Relaxed structures from a DFT study of Co on Cd's site at the coherent twin boundary on (111) in CdTe (F-43m)

They can include metastable forms and reference structures, such as a clean host or a free molecule. Learned potentials proposed many of the starting structures, and made any amorphous part.

A guest at one site (Cd119CoTe120, net moment 3 μB), relaxed in r2SCAN:
240
Lattice="13.9106 -8.0313 0 0 16.0625 0 0 0 37.8799" pbc="T T T"
Cd 6.957 -4.008 -0.001
Cd 11.602 -4.021 0
Cd 11.586 4.01 0
Cd 0.01 8.026 0
Cd 9.267 8.025 0
Cd 2.32 12.055 -0.001
Cd 4.639 0.035 0.052
Cd 2.351 3.995 0.053
Cd 6.924 3.996 0.053
Te 6.955 -3.982 2.839
Te 11.625 -4.032 2.84
Te 9.279 -0.003 2.83
Te 11.563 4 2.84
Te 0.031 8.011 2.84
Te 4.639 8.034 2.83
Te 9.246 8.011 2.84
Te 13.909 8.028 2.83
Te 2.323 12.08 2.839
Te 4.638 0.19 2.902
Te 2.486 3.919 2.903
Te 6.791 3.919 2.902
Cd 9.276 -5.356 3.768
Cd 2.352 -1.288 3.769
Cd 6.925 -1.288 3.769
Cd 11.603 -1.345 3.769
Cd 0.063 2.677 3.77
Co 4.639 2.676 3.778
Cd 9.214 2.678 3.77
Cd 2.35 6.638 3.769
Cd 6.928 6.638 3.77
Cd 11.585 6.686 3.769
Cd 0.002 10.707 3.767
Cd 4.639 10.718 3.769
Te 4.638 2.676 6.411
Te 9.275 -5.354 6.609
Te 2.323 -1.336 6.609
Te 6.953 -1.336 6.608
Te 11.593 -1.339 6.608
Te 0.005 2.678 6.609
Te 9.271 2.678 6.609
Te 2.32 6.688 6.609
Te 6.956 6.688 6.609
Te 11.593 6.693 6.609
Te 0.002 10.708 6.609
Te 4.638 10.708 6.608
Cd 2.355 1.358 7.508
Cd 6.922 1.358 7.508
Cd 4.638 5.313 7.508
Cd 11.595 -6.693 7.558
Cd 4.638 -2.677 7.559
Cd 9.275 -2.675 7.558
Cd 11.592 1.338 7.557
Cd 0.001 5.354 7.56
Cd 9.275 5.354 7.56
Cd 2.321 9.368 7.557
Cd 6.955 9.368 7.557
Cd 0.001 13.387 7.558
Te 11.595 -6.691 10.403
Te 4.637 -2.678 10.402
Te 9.272 -2.675 10.402
Te 2.333 1.347 10.362
Te 6.941 1.348 10.362
Te 11.59 1.34 10.402
Te 4.637 5.338 10.363
Te -0.001 5.356 10.403
Te 9.275 5.356 10.403
Te 2.319 9.368 10.402
Te 6.955 9.368 10.402
Te 0.002 13.388 10.403
Cd 9.273 -5.353 11.35
Cd 2.322 -1.324 11.334
Cd 6.952 -1.324 11.334
Cd 0.014 2.673 11.334
Cd 9.26 2.673 11.334
Cd 2.329 6.684 11.334
Cd 6.944 6.684 11.334
Cd 0 10.709 11.349
Cd 11.591 -1.337 11.351
Cd 4.637 2.678 11.355
Cd 11.594 6.694 11.351
Cd 4.637 10.707 11.35
Te 9.273 -5.353 14.19
Te 2.317 -1.332 14.177
Te 6.955 -1.332 14.177
Te 11.593 -1.338 14.19
Te 0.004 2.675 14.178
Te 4.636 2.678 14.189
Te 9.269 2.675 14.177
Te 2.323 6.692 14.178
Te 6.95 6.692 14.178
Te 11.591 6.693 14.19
Te -0.001 10.709 14.189
Te 4.636 10.711 14.19
Cd 6.955 -4.008 15.131
Cd 11.597 -4.018 15.132
Cd 0 0.001 15.136
Cd 4.636 -0.001 15.134
Cd 9.273 0.001 15.136
Cd 2.316 4.018 15.134
Cd 6.957 4.018 15.134
Cd 11.586 4.013 15.131
Cd 0.005 8.03 15.131
Cd 4.636 8.032 15.136
Cd 9.268 8.03 15.131
Cd 2.317 12.054 15.131
Te 6.954 -4.012 17.974
Te 11.593 -4.016 17.974
Te -0.001 0.001 17.977
Te 4.636 0.001 17.975
Te 9.273 0.001 17.976
Te 2.317 4.017 17.975
Te 6.955 4.017 17.975
Te 11.589 4.015 17.974
Te 0.001 8.031 17.974
Te 4.636 8.033 17.976
Te 9.271 8.031 17.974
Te 2.317 12.05 17.974
Cd 4.636 -2.676 18.926
Cd 9.275 -2.677 18.923
Cd 2.318 1.34 18.925
Cd 6.954 1.34 18.924
Cd 11.593 1.338 18.924
Cd -0.001 5.355 18.927
Cd 4.636 5.355 18.925
Cd 9.273 5.355 18.927
Cd 13.908 5.354 18.923
Cd 2.317 9.373 18.923
Cd 6.954 9.373 18.923
Cd 11.589 9.37 18.924
Te 11.59 -6.692 21.766
Te 4.636 -2.676 21.768
Te 9.273 -2.677 21.765
Te 2.318 1.34 21.766
Te 6.954 1.34 21.766
Te 11.592 1.339 21.766
Te -0.001 5.355 21.768
Te 4.636 5.355 21.766
Te 9.272 5.355 21.768
Te 13.909 5.354 21.765
Te 2.317 9.371 21.765
Te 6.954 9.371 21.765
Cd 9.273 -5.353 22.716
Cd 13.909 -5.355 22.716
Cd 2.316 -1.338 22.715
Cd 6.955 -1.337 22.715
Cd 11.591 -1.338 22.715
Cd 4.636 2.678 22.716
Cd 9.273 2.677 22.716
Cd 2.318 6.695 22.716
Cd 6.953 6.695 22.716
Cd 11.591 6.694 22.716
Cd -0.001 10.709 22.716
Cd 4.636 10.709 22.715
Te 9.273 -5.354 25.558
Te 2.316 -1.337 25.557
Te 6.956 -1.337 25.557
Te 11.591 -1.338 25.557
Te -0.001 2.676 25.558
Te 4.636 2.678 25.557
Te 9.272 2.676 25.557
Te 2.319 6.694 25.557
Te 6.953 6.694 25.558
Te 11.592 6.693 25.557
Te -0.001 10.709 25.557
Te 4.636 10.708 25.557
Cd 6.953 -4.014 26.509
Cd 11.592 -4.015 26.51
Cd 4.636 0 26.51
Cd 9.274 0 26.516
Cd 2.317 4.016 26.51
Cd 6.955 4.016 26.51
Cd 11.59 4.016 26.509
Cd -0.001 8.031 26.509
Cd 4.636 8.033 26.517
Cd 9.272 8.031 26.51
Cd 13.908 8.031 26.517
Cd 2.318 12.048 26.509
Te 6.955 -4.015 29.355
Te 11.593 -4.016 29.356
Te 4.637 -0.001 29.357
Te 9.277 -0.002 29.363
Te 2.318 4.015 29.357
Te 6.955 4.015 29.357
Te 11.591 4.015 29.356
Te 0.001 8.03 29.356
Te 4.637 8.035 29.364
Te 9.273 8.03 29.356
Te 13.907 8.029 29.364
Te 2.319 12.048 29.355
Cd 9.274 -5.354 30.302
Cd 2.319 -1.339 30.309
Cd 6.955 -1.339 30.308
Cd 11.597 -1.342 30.313
Cd 0 2.677 30.309
Cd 4.637 2.677 30.304
Cd 9.274 2.678 30.309
Cd 2.318 6.692 30.308
Cd 6.955 6.692 30.309
Cd 11.587 6.69 30.314
Cd 0 10.708 30.302
Cd 4.637 10.714 30.313
Te 9.275 -5.355 33.141
Te 6.958 -1.34 33.149
Te 4.637 2.676 33.145
Te 9.276 2.675 33.15
Te 2.32 6.693 33.15
Te 0.001 10.708 33.141
Te 2.318 14.723 33.15
Te 11.607 -1.347 33.155
Te 0 2.675 33.15
Te 6.956 6.693 33.15
Te 11.579 6.684 33.156
Te 4.638 10.723 33.155
Cd 4.638 -2.663 34.119
Cd 9.28 -2.678 34.091
Cd 2.32 1.338 34.094
Cd 6.956 1.338 34.093
Cd 11.596 1.334 34.091
Cd 0.014 5.346 34.121
Cd 9.261 5.346 34.121
Cd 4.638 5.352 34.094
Cd 13.907 5.353 34.091
Cd 2.321 9.373 34.091
Cd 6.954 9.373 34.091
Cd 11.59 9.365 34.092
Te 9.284 -2.682 36.931
Te 2.319 1.336 36.936
Te 6.958 1.337 36.935
Te 11.601 1.332 36.931
Te 13.903 5.349 36.931
Te 4.638 5.354 36.936
Te 2.321 9.378 36.931
Te 6.956 9.378 36.931
Te 11.586 9.363 36.932
Te 4.639 -2.644 36.964
Te 0.031 5.336 36.965
Te 9.245 5.336 36.965
Cd 9.279 -0.003 37.872
Cd 4.639 8.033 37.872
Cd 13.909 8.028 37.873

A guest at one site (Cd119CoTe120, net moment 3 μB), relaxed in r2SCAN:
240
Lattice="13.9106 -8.0313 0 0 16.0625 0 0 0 37.8799" pbc="T T T"
Te 0.001 0 2.622
Te 6.956 -4.015 2.825
Te 11.594 -4.021 2.823
Te 4.633 0.002 2.824
Te 9.275 -0.001 2.821
Te 2.32 4.01 2.824
Te 6.958 4.016 2.825
Te 11.598 4.018 2.824
Te 0.001 8.03 2.825
Te 4.638 8.031 2.821
Te 9.28 8.034 2.823
Te 2.315 12.05 2.824
Cd 2.284 -1.318 3.718
Cd 0.001 2.635 3.718
Cd 11.629 6.713 3.718
Cd 9.275 -5.354 3.77
Cd 6.954 -1.337 3.766
Cd 11.593 -1.341 3.767
Cd 4.64 2.678 3.771
Cd 9.277 2.677 3.767
Cd 2.321 6.69 3.767
Cd 6.959 6.694 3.766
Cd 0.001 10.707 3.771
Cd 4.636 10.709 3.766
Te 9.274 -5.353 6.609
Te 2.303 -1.328 6.567
Te 6.953 -1.335 6.606
Te 11.592 -1.342 6.606
Te 0.001 2.659 6.567
Te 4.639 2.678 6.61
Te 9.279 2.679 6.606
Te 2.321 6.689 6.606
Te 6.96 6.697 6.606
Te 11.609 6.703 6.567
Te 0.001 10.708 6.61
Te 4.633 10.71 6.606
Cd 4.62 -2.666 7.535
Cd 2.317 1.338 7.55
Cd 0.001 5.335 7.535
Cd 9.292 5.365 7.535
Cd 11.596 -6.694 7.55
Cd 9.27 -2.676 7.559
Cd 6.959 1.343 7.56
Cd 11.595 1.335 7.559
Cd 4.642 5.355 7.559
Cd 2.318 9.367 7.559
Cd 6.954 9.374 7.559
Cd 0.001 13.389 7.55
Te 11.593 -6.692 10.396
Te 4.631 -2.673 10.386
Te 9.272 -2.675 10.404
Te 2.317 1.339 10.396
Te 6.957 1.341 10.405
Te 11.593 1.338 10.405
Te 0 5.349 10.386
Te 4.639 5.356 10.404
Te 9.279 5.359 10.386
Te 2.318 9.369 10.405
Te 6.954 9.373 10.404
Te 0 13.388 10.396
Cd 9.275 -5.354 11.348
Cd 2.318 -1.337 11.35
Cd 6.949 -1.338 11.347
Cd 11.596 -1.342 11.347
Cd 0 2.677 11.35
Cd 4.635 2.678 11.348
Cd 9.276 2.685 11.347
Cd 2.314 6.689 11.347
Cd 6.962 6.693 11.347
Cd 11.593 6.694 11.349
Cd 0 10.711 11.348
Cd 4.635 10.716 11.347
Te 9.274 -5.353 14.189
Te 2.318 -1.337 14.19
Te 6.953 -1.338 14.188
Te 11.593 -1.338 14.188
Te 0 2.678 14.19
Te 4.635 2.678 14.19
Te 9.273 2.68 14.188
Te 2.316 6.693 14.188
Te 6.956 6.693 14.188
Te 11.592 6.694 14.19
Te 0 10.711 14.19
Te 4.636 10.712 14.188
Cd 6.956 -4.015 15.139
Cd 11.591 -4.015 15.14
Cd -0.001 0.001 15.138
Cd 4.636 0.001 15.14
Cd 9.273 0.001 15.133
Cd 2.318 4.017 15.14
Cd 6.954 4.016 15.139
Cd 11.592 4.017 15.14
Cd -0.001 8.034 15.139
Cd 4.636 8.032 15.133
Cd 9.273 8.033 15.14
Cd 2.318 12.048 15.14
Te 6.955 -4.015 17.981
Te 11.591 -4.015 17.981
Te -0.001 0.001 17.98
Te 4.636 0.001 17.981
Te 9.273 0.001 17.977
Te 2.318 4.017 17.982
Te 6.954 4.016 17.981
Te 11.591 4.016 17.981
Te -0.001 8.033 17.981
Te 4.636 8.032 17.977
Te 9.273 8.032 17.981
Te 2.318 12.048 17.981
Cd 11.592 -6.692 18.93
Cd 4.636 -2.676 18.929
Cd 9.273 -2.675 18.93
Cd 2.317 1.339 18.93
Cd 6.955 1.339 18.93
Cd 11.59 1.339 18.93
Cd -0.001 5.356 18.93
Cd 4.636 5.357 18.93
Cd 9.272 5.355 18.929
Cd 2.319 9.37 18.93
Cd 6.953 9.37 18.93
Cd -0.001 13.387 18.93
Te 11.592 -6.693 21.772
Te 4.636 -2.677 21.771
Te 9.273 -2.676 21.772
Te 2.317 1.339 21.772
Te 6.955 1.338 21.772
Te 11.59 1.339 21.772
Te -0.001 5.355 21.771
Te 4.635 5.356 21.772
Te 9.273 5.354 21.771
Te 2.319 9.37 21.772
Te 6.954 9.369 21.772
Te -0.001 13.386 21.772
Cd 9.273 -5.354 22.718
Cd 2.318 -1.339 22.721
Cd 6.954 -1.339 22.723
Cd 11.592 -1.338 22.723
Cd -0.001 2.678 22.721
Cd 4.636 2.678 22.719
Cd 9.272 2.678 22.723
Cd 2.316 6.693 22.723
Cd 6.955 6.692 22.723
Cd 11.591 6.693 22.721
Cd -0.001 10.708 22.719
Cd 4.637 10.71 22.723
Te 9.275 -5.355 25.56
Te 2.318 -1.339 25.563
Te 6.954 -1.342 25.564
Te 11.594 -1.338 25.564
Te -0.001 2.678 25.563
Te 4.635 2.676 25.56
Te 9.271 2.679 25.564
Te 2.315 6.693 25.564
Te 6.956 6.689 25.564
Te 11.591 6.692 25.562
Te -0.001 10.71 25.56
Te 4.638 10.71 25.564
Cd 6.959 -4.019 26.522
Cd 11.591 -4.016 26.517
Cd -0.001 -0.001 26.513
Cd 4.636 0 26.517
Cd 9.273 0 26.51
Cd 2.318 4.015 26.517
Cd 6.95 4.012 26.522
Cd 11.592 4.015 26.517
Cd -0.001 8.036 26.522
Cd 4.636 8.031 26.51
Cd 9.273 8.032 26.517
Cd 2.317 12.046 26.517
Te 6.969 -4.025 29.369
Te 11.593 -4.015 29.364
Te 0 -0.001 29.359
Te 4.638 -0.003 29.364
Te 9.274 -0.002 29.356
Te 2.318 4.016 29.364
Te 6.942 4.006 29.369
Te 11.591 4.014 29.364
Te 0 8.046 29.37
Te 4.637 8.03 29.356
Te 9.273 8.028 29.364
Te 2.32 12.046 29.364
Cd 9.287 -5.363 30.333
Cd 2.318 -1.339 30.309
Cd 6.959 -1.344 30.306
Cd 11.594 -1.335 30.306
Cd 0.001 2.675 30.309
Cd 4.624 2.668 30.334
Cd 9.269 2.675 30.306
Cd 2.317 6.696 30.306
Cd 6.952 6.687 30.306
Cd 11.593 6.692 30.308
Cd 0 10.723 30.334
Cd 4.642 10.706 30.306
Te 6.964 -1.346 33.146
Te 11.595 -1.331 33.146
Te 0.001 2.677 33.15
Te 9.266 2.672 33.146
Te 2.318 6.701 33.146
Te 6.949 6.685 33.145
Te 11.592 6.691 33.15
Te 4.646 10.704 33.145
Te 9.304 -5.373 33.177
Te 2.32 -1.341 33.15
Te 4.608 2.658 33.178
Te 0.001 10.741 33.178
Cd 11.624 -6.712 34.146
Cd 4.641 -2.68 34.087
Cd 9.283 -2.684 34.093
Cd 2.288 1.319 34.146
Cd 6.948 1.332 34.094
Cd 11.593 1.346 34.094
Cd 4.63 5.348 34.094
Cd 0.001 5.356 34.087
Cd 9.272 5.351 34.087
Cd 2.319 9.378 34.094
Cd 6.964 9.364 34.093
Cd 0.001 13.42 34.146
Te 4.642 -2.68 36.925
Te 9.304 -2.698 36.933
Te 6.925 1.322 36.934
Te 11.596 1.372 36.933
Te 4.61 5.333 36.934
Te 0.002 5.357 36.925
Te 9.272 5.35 36.925
Te 2.317 9.403 36.934
Te 6.988 9.354 36.933
Te 11.759 -6.789 36.995
Te 2.154 1.242 36.996
Te 0.001 13.576 36.996
Cd 11.622 -4.071 37.863
Cd 6.966 -4.022 37.864
Co 0.001 -0.001 37.87
Cd 4.576 0.001 37.864
Cd 9.275 -0.001 37.86
Cd 2.291 3.96 37.865
Cd 6.948 4.009 37.864
Cd 11.626 4.066 37.865
Cd 0.001 8.04 37.865
Cd 4.638 8.03 37.859
Cd 9.336 8.032 37.863
Cd 2.287 12.098 37.864
